Relaxed structures: R-3m KTbS2(10-11) on I-42d CuGaS2(110)

4 cells of KTbS2(10-11) on 3 of CuGaS2(110), with [01-1-1] along [1-10]; the film is strained by +1.4% and −2.4% in the plane and +0.4% along its normal. The learned potential PET-MAD placed the film on the substrate, for up to three pairs of terminations. DFT then relaxed up to 6 Å on each side of the interface, with the rest of the substrate held and the rest of the film rigid, and the same atoms of each slab alone.

The interface (36 Cu, 36 Ga, 24 K, 120 S and 24 Tb atoms), relaxed in r2SCAN+rVV10:
240
Lattice="4.3727 6.0972 0 -14.9392 6.0972 0 0 0 57.6" pbc="T T F"
S -3.189 2.336 7.074
S -11.691 8.434 7.074
S -5.254 8.434 7.074
S -7.486 5.406 7.398
S -1.048 5.406 7.398
S -9.55 11.504 7.398
Cu -7.807 3.237 7.927
Cu -1.369 3.237 7.927
Ga -12.011 6.47 7.919
Ga -5.573 6.471 7.919
Ga 0.864 6.471 7.919
Cu -9.871 9.334 7.927
Cu -4.084 2.87 9.095
Cu -12.586 8.968 9.095
Cu -6.149 8.968 9.095
S 0.088 2.283 9.306
S -10.68 5.25 9.273
S -4.242 5.25 9.273
S 2.195 5.25 9.273
Ga -8.563 6.092 9.271
Ga -2.126 6.092 9.271
Ga 4.312 6.092 9.271
S -8.414 8.38 9.306
S -1.976 8.38 9.306
S -3.174 2.287 11.14
Ga -7.451 3.061 11.15
Ga -1.013 3.061 11.15
Cu -11.732 6.092 11.135
Cu -5.294 6.093 11.135
Cu 1.143 6.093 11.135
S -11.676 8.384 11.14
S -5.239 8.384 11.14
Ga -9.515 9.158 11.15
S -7.455 5.346 11.157
S -1.018 5.346 11.157
S -9.52 11.443 11.157
Cu 0 0 13.026
S 0.029 2.285 13.028
Ga -4.251 3.049 13.026
Ga 2.186 3.049 13.026
S -10.657 5.336 13.024
S -4.219 5.337 13.024
S 2.218 5.337 13.024
Cu -8.502 6.097 13.026
Cu -2.065 6.097 13.026
S -8.472 8.382 13.028
S -2.035 8.382 13.028
Ga -6.316 9.146 13.026
S -3.187 2.288 14.903
Cu -7.47 3.049 14.902
Cu -1.032 3.049 14.902
S -7.44 5.334 14.9
S -1.003 5.334 14.9
Ga -11.721 6.097 14.902
Ga -5.283 6.097 14.902
Ga 1.154 6.097 14.902
S -11.689 8.385 14.903
S -5.252 8.385 14.903
Cu -9.534 9.146 14.902
S -9.505 11.431 14.9
Ga 0 0 16.777
S 0.031 2.288 16.776
Cu -4.251 3.049 16.777
Cu 2.186 3.049 16.777
S -10.659 5.334 16.779
S -4.221 5.334 16.779
S 2.216 5.334 16.779
Ga -8.502 6.097 16.777
Ga -2.065 6.097 16.777
S -8.47 8.385 16.776
S -2.033 8.385 16.776
Cu -6.316 9.146 16.777
S -3.189 2.285 18.651
Ga -7.47 3.049 18.653
Ga -1.032 3.049 18.653
S -7.438 5.337 18.655
S -1.001 5.337 18.655
Cu -11.721 6.097 18.653
Cu -5.283 6.097 18.653
Cu 1.154 6.097 18.653
S -11.691 8.382 18.651
S -5.254 8.382 18.651
Ga -9.534 9.146 18.653
S -9.503 11.434 18.655
Cu 0 0 20.529
S 0.029 2.285 20.531
Ga -4.251 3.049 20.529
Ga 2.186 3.049 20.529
S -10.657 5.336 20.527
S -4.219 5.337 20.527
S 2.218 5.337 20.527
Cu -8.502 6.097 20.529
Cu -2.065 6.097 20.529
S -8.472 8.382 20.531
S -2.035 8.382 20.531
Ga -6.316 9.146 20.529
S -3.187 2.288 22.407
Cu -7.47 3.049 22.405
Cu -1.032 3.049 22.405
S -7.44 5.334 22.403
S -1.003 5.334 22.403
Ga -11.721 6.097 22.405
Ga -5.283 6.097 22.405
Ga 1.154 6.097 22.405
S -11.689 8.385 22.407
S -5.252 8.385 22.407
Cu -9.534 9.146 22.405
S -9.505 11.431 22.403
S 0.042 2.296 24.249
S -4.19 5.322 24.244
Ga 0.009 0.02 24.262
Cu -4.229 3.021 24.34
S -10.661 5.346 24.302
S 2.247 5.314 24.278
Ga -8.496 6.103 24.297
Ga -2.023 6.105 24.287
S -8.509 8.374 24.265
S -2.038 8.413 24.292
Cu -12.732 9.118 24.339
Cu -6.371 9.152 24.281
Ga -7.526 3.135 26.14
S -0.815 5.309 26.088
Cu -5.339 6.048 26.091
S -5.264 8.368 26.143
Ga -9.696 9.063 26.129
S -9.503 11.353 26.087
S -3.108 2.156 26.151
Ga -0.951 3.003 26.194
S -7.509 5.411 26.263
Cu -11.679 5.946 26.346
S -11.791 8.261 26.25
Cu 1.43 5.891 26.358
Ga -6.778 9.69 27.202
Ga -4.431 3.496 27.342
Cu -2.258 6.46 27.299
Cu 3.967 6.065 27.54
S -4.122 5.543 27.925
S 0.001 2.114 28.005
S -8.517 8.542 27.979
S -1.978 8.564 28.026
Cu -8.542 6.254 28.245
S -10.636 5.384 28.326
Ga -12.781 9.001 28.273
S 2.178 5.153 28.361
K -5.56 7.691 29.664
K -0.327 6.242 29.78
S -12.217 8.037 30.259
S -8.245 6.416 30.539
S -0.978 3.606 30.835
S -4.65 5.071 30.942
Tb -10.81 5.849 31.324
Tb 0.255 1.4 31.497
Tb -7.021 4.333 31.66
Tb -3.316 3.029 31.8
S -5.252 9.627 32.282
S -8.935 11.27 32.269
S 2.191 6.643 32.355
S -1.446 8.057 32.391
K -11.613 9.836 32.822
K -7.927 8.319 33.004
K -0.351 5.212 33.299
K -4.11 6.781 33.274
S -10.493 6.843 33.872
S 0.739 2.275 33.995
S -6.78 5.332 34.098
S -2.996 3.841 34.24
Tb -1.747 1.466 34.947
Tb -9.275 4.551 34.897
Tb -12.966 6.064 34.853
Tb -5.516 3.002 34.968
S 0.125 6.833 35.844
S -3.61 8.358 35.844
S -7.345 9.882 35.844
S -11.08 11.406 35.844
K 1.237 3.917 36.654
K -2.498 5.441 36.654
K -6.233 6.965 36.654
K -9.967 8.49 36.654
S -1.386 2.525 37.465
S -5.121 4.049 37.465
S -8.855 5.574 37.465
S -12.59 7.098 37.465
Tb -0.11 0.23 38.388
Tb -3.844 1.754 38.388
Tb -7.579 3.279 38.388
Tb -11.314 4.803 38.388
S 1.804 5.556 39.312
S -1.931 7.08 39.312
S -5.666 8.605 39.312
S -9.4 10.129 39.312
K -0.819 4.164 40.121
K -4.553 5.688 40.121
K -8.288 7.213 40.121
K -12.023 8.737 40.121
S 0.294 1.248 40.933
S -3.441 2.772 40.933
S -7.176 4.296 40.933
S -10.911 5.821 40.933
Tb 2.208 6.575 41.856
Tb -1.527 8.099 41.856
Tb -5.262 9.623 41.856
Tb -8.997 11.148 41.856
S -0.252 5.803 42.779
S -3.986 7.328 42.779
S -7.721 8.852 42.779
S -11.456 10.376 42.779
K 0.861 2.887 43.589
K -2.874 4.411 43.589
K -6.609 5.936 43.589
K -10.344 7.46 43.589
S -1.762 1.495 44.4
S -5.497 3.019 44.4
S -9.232 4.544 44.4
S -12.966 6.068 44.4
Tb 0.136 6.841 45.31
Tb -3.587 8.379 45.32
Tb -7.334 9.89 45.31
Tb -11.057 11.428 45.32
S 1.384 4.489 46.141
S -6.086 7.537 46.141
S -2.368 6.028 46.159
S -9.838 9.077 46.159
K -1.286 3.1 47.122
K -8.755 6.149 47.122
K -4.942 4.596 47.179
K -12.412 7.644 47.179
S -0.128 0.204 47.912
S -3.905 1.679 47.856
S -7.597 3.253 47.912
S -11.374 4.727 47.856
Tb 1.707 5.409 48.591
Tb -2.02 6.862 48.649
Tb -5.763 8.458 48.591
Tb -9.49 9.911 48.649
S -0.647 4.849 49.674
S -4.41 6.477 49.731
S -8.117 7.898 49.674
S -11.88 9.525 49.731
K 0.432 2.141 50.57
K -7.038 5.19 50.57

The strained slab of R-3m KTbS2(10-11) alone (24 K, 48 S and 24 Tb atoms), relaxed in r2SCAN+rVV10:
96
Lattice="4.3727 6.0972 0 -14.9392 6.0972 0 0 0 34.56" pbc="T T F"
K 1.668 4.682 6.809
K -5.801 7.732 6.81
S -0.951 3.412 7.669
S -4.715 5.031 7.719
S -8.421 6.462 7.67
S -12.185 8.079 7.719
Tb 0.396 1.417 8.812
Tb -3.351 3.005 8.761
Tb -7.074 4.466 8.812
Tb -10.82 6.054 8.761
S 2.222 6.612 9.481
S -1.47 8.186 9.543
S -5.248 9.661 9.481
S -8.94 11.234 9.544
K -0.436 5.284 10.216
K -7.905 8.332 10.218
K -4.088 6.775 10.278
K -11.557 9.823 10.278
S -3 3.848 11.243
S -10.469 6.897 11.243
S 0.716 2.338 11.259
S -6.754 5.387 11.26
Tb -1.784 1.489 12.096
Tb -5.507 3.026 12.101
Tb -9.254 4.538 12.096
Tb -12.977 6.075 12.101
S 0.123 6.848 13.013
S -3.612 8.372 13.013
S -7.347 9.896 13.013
S -11.082 11.421 13.013
K 1.235 3.931 13.823
K -2.5 5.456 13.823
K -6.234 6.98 13.823
K -9.969 8.504 13.823
S -1.387 2.539 14.634
S -5.122 4.064 14.634
S -8.857 5.588 14.634
S -12.592 7.112 14.634
Tb -0.111 0.245 15.557
Tb -3.846 1.769 15.557
Tb -7.581 3.293 15.557
Tb -11.316 4.817 15.557
S 1.802 5.571 16.481
S -1.933 7.095 16.481
S -5.667 8.619 16.481
S -9.402 10.144 16.481
K -0.82 4.179 17.29
K -4.555 5.703 17.29
K -8.29 7.227 17.29
K -12.025 8.751 17.29
S 0.292 1.262 18.101
S -3.443 2.787 18.101
S -7.178 4.311 18.101
S -10.913 5.835 18.101
Tb 2.206 6.589 19.024
Tb -1.529 8.113 19.024
Tb -5.264 9.638 19.024
Tb -8.998 11.162 19.024
S -0.253 5.818 19.948
S -3.988 7.342 19.948
S -7.723 8.867 19.948
S -11.458 10.391 19.948
K 0.859 2.901 20.758
K -2.876 4.426 20.758
K -6.611 5.95 20.758
K -10.345 7.474 20.758
S -1.764 1.51 21.569
S -5.498 3.034 21.569
S -9.233 4.558 21.569
S -12.968 6.082 21.569
Tb 0.134 6.856 22.479
Tb -3.589 8.393 22.488
Tb -7.336 9.904 22.479
Tb -11.058 11.442 22.488
S 1.382 4.503 23.31
S -2.37 6.042 23.328
S -6.087 7.552 23.31
S -9.839 9.091 23.328
K -1.287 3.114 24.291
K -4.944 4.61 24.348
K -8.757 6.163 24.291
K -12.413 7.659 24.348
S -3.906 1.693 25.025
S -11.376 4.742 25.025
S -0.129 0.218 25.081
S -7.599 3.267 25.081
Tb 1.705 5.423 25.76
Tb -2.022 6.877 25.818
Tb -5.765 8.472 25.76
Tb -9.492 9.925 25.818
S -0.649 4.863 26.843
S -8.118 7.912 26.843
S -4.412 6.491 26.9
S -11.882 9.54 26.9
K 0.43 2.155 27.739
K -7.039 5.204 27.739
